Relaxed structures: Fm-3m LiCl(100) on Pm-3m Sr3BiN(100)

4 cells of LiCl(100) on 2 of Sr3BiN(100), with [001] along [001]; the film is strained by +2.5% and +2.5% in the plane and −1.4% along its normal. The learned potential PET-MAD placed the film on the substrate, for up to three pairs of terminations. DFT then relaxed up to 6 Å on each side of the interface, with the rest of the substrate held and the rest of the film rigid, and the same atoms of each slab alone.

The interface (10 Bi, 32 Cl, 32 Li, 10 N and 30 Sr atoms), relaxed in r2SCAN+rVV10:
114
Lattice="0 5.2091 0 -10.4183 0 0 0 0 60.48" pbc="T T F"
Sr -3.163 0.001 7.041
N -2.515 2.593 7.13
Sr -0.294 2.605 7.16
Bi -10.411 5.207 9.486
Sr -2.956 2.603 9.567
Sr -7.599 2.603 9.651
Bi -5.247 5.207 9.812
N -7.813 2.603 12.106
Sr -0.031 2.604 12.072
Sr -7.842 0 12.179
Sr -2.582 0 12.17
N -2.599 2.602 12.241
Sr -5.191 2.604 12.301
Bi -5.209 0 14.789
Bi 0 0 14.789
Sr -7.814 2.605 14.789
Sr -2.605 2.605 14.789
Sr -7.814 0 17.394
Sr -2.605 0 17.394
N -7.814 2.605 17.394
Sr -5.209 2.605 17.394
N -2.605 2.605 17.394
Sr 0 2.605 17.394
Bi -5.209 0 19.998
Bi 0 0 19.998
Sr -7.814 2.605 19.998
Sr -2.605 2.605 19.998
Sr -7.814 0 22.603
Sr -2.605 0 22.603
N -7.814 2.605 22.603
Sr -5.209 2.605 22.603
N -2.605 2.605 22.603
Sr 0 2.605 22.603
Bi -5.209 0 25.207
Bi 0 0 25.207
Sr -7.814 2.605 25.207
Sr -2.605 2.605 25.207
Sr -10.406 2.605 27.691
Sr -7.807 0.001 27.814
Sr -2.626 0 27.805
N -7.811 2.604 27.796
Sr -5.244 2.604 27.928
N -2.606 2.604 27.89
Bi -0.046 0.001 30.18
Sr -2.382 2.605 30.326
Sr -8.14 2.608 30.408
Bi -5.203 5.205 30.497
Sr -8.248 0.008 32.812
Sr -5.406 2.595 32.78
N -7.679 2.592 32.92
Li -8.104 2.624 34.799
Cl -5.019 2.523 35.721
Cl -7.85 5.121 35.743
Cl -0.085 2.513 35.76
Cl -2.615 5.119 35.791
Li -2.525 2.529 36.013
Li -5.189 5.148 36.022
Li -0.146 5.144 36.023
Li -10.296 2.52 38.292
Li -5.303 2.523 38.349
Li -7.839 5.124 38.3
Li -2.612 5.123 38.343
Cl -7.796 2.518 38.364
Cl -2.612 2.518 38.387
Cl -5.219 5.126 38.359
Cl -0.004 5.122 38.37
Li -7.815 2.521 40.855
Cl -5.21 2.521 40.855
Li -2.606 2.521 40.855
Cl -0.001 2.521 40.855
Cl -7.815 5.126 40.855
Li -5.21 5.126 40.855
Cl -2.606 5.126 40.855
Li -0.001 5.126 40.855
Cl -7.815 2.521 43.361
Li -5.21 2.521 43.361
Cl -2.606 2.521 43.361
Li -0.001 2.521 43.361
Li -7.815 5.126 43.361
Cl -5.21 5.126 43.361
Li -2.606 5.126 43.361
Cl -0.001 5.126 43.361
Li -7.815 2.521 45.866
Cl -5.21 2.521 45.866
Li -2.606 2.521 45.866
Cl -0.001 2.521 45.866
Cl -7.815 5.126 45.866
Li -5.21 5.126 45.866
Cl -2.606 5.126 45.866
Li -0.001 5.126 45.866
Cl -7.815 2.521 48.372
Li -5.21 2.521 48.372
Cl -2.606 2.521 48.372
Li -0.001 2.521 48.372
Li -7.815 5.126 48.372
Cl -5.21 5.126 48.372
Li -2.606 5.126 48.372
Cl -0.001 5.126 48.372
Cl -5.212 2.519 50.849
Cl -0.003 2.519 50.849
Cl -7.816 5.124 50.849
Cl -2.607 5.124 50.849
Li -7.803 2.529 50.912
Li -2.594 2.529 50.912
Li -10.407 5.134 50.912
Li -5.198 5.134 50.912
Li -10.416 2.526 53.246
Li -5.207 2.526 53.246
Li -7.812 5.131 53.246
Li -2.603 5.131 53.246
Cl -7.812 2.52 53.42
Cl -2.603 2.52 53.42
Cl -10.417 5.125 53.42
Cl -5.208 5.125 53.42

The strained slab of Fm-3m LiCl(100) alone (32 Cl and 32 Li atoms), relaxed in r2SCAN+rVV10:
64
Lattice="0 5.2091 0 -10.4183 0 0 0 0 30.72" pbc="T T F"
Cl -5.209 2.519 6.553
Cl -0.002 2.516 6.552
Cl -7.814 5.122 6.556
Cl -2.603 5.119 6.553
Li -7.82 2.529 6.737
Li -2.597 2.53 6.734
Li -5.212 5.13 6.734
Li -0.005 5.134 6.735
Li -5.205 2.521 9.042
Cl -7.816 2.518 9.125
Cl -2.604 2.517 9.123
Li -0.003 2.524 9.058
Li -7.814 5.126 9.057
Cl -5.208 5.122 9.123
Li -2.603 5.123 9.053
Cl -0.002 5.123 9.124
Li -7.816 2.519 11.603
Cl -5.212 2.519 11.603
Li -2.607 2.519 11.603
Cl -0.002 2.519 11.603
Cl -7.816 5.124 11.603
Li -5.212 5.124 11.603
Cl -2.607 5.124 11.603
Li -0.002 5.124 11.603
Cl -7.816 2.519 14.109
Li -5.212 2.519 14.109
Cl -2.607 2.519 14.109
Li -0.002 2.519 14.109
Li -7.816 5.124 14.109
Cl -5.212 5.124 14.109
Li -2.607 5.124 14.109
Cl -0.002 5.124 14.109
Li -7.816 2.519 16.614
Cl -5.212 2.519 16.614
Li -2.607 2.519 16.614
Cl -0.002 2.519 16.614
Cl -7.816 5.124 16.614
Li -5.212 5.124 16.614
Cl -2.607 5.124 16.614
Li -0.002 5.124 16.614
Cl -7.816 2.519 19.12
Li -5.212 2.519 19.12
Cl -2.607 2.519 19.12
Li -0.002 2.519 19.12
Li -7.816 5.124 19.12
Cl -5.212 5.124 19.12
Li -2.607 5.124 19.12
Cl -0.002 5.124 19.12
Cl -5.213 2.517 21.597
Cl -0.003 2.517 21.597
Cl -7.817 5.122 21.597
Cl -2.608 5.122 21.597
Li -7.804 2.527 21.66
Li -2.595 2.527 21.66
Li -10.408 5.132 21.66
Li -5.199 5.132 21.66
Li -5.208 2.525 23.994
Li 0.001 2.525 23.994
Li -7.813 5.129 23.994
Li -2.604 5.129 23.994
Cl -7.813 2.519 24.168
Cl -2.604 2.519 24.168
Cl -5.209 5.123 24.168
Cl 0 5.123 24.168
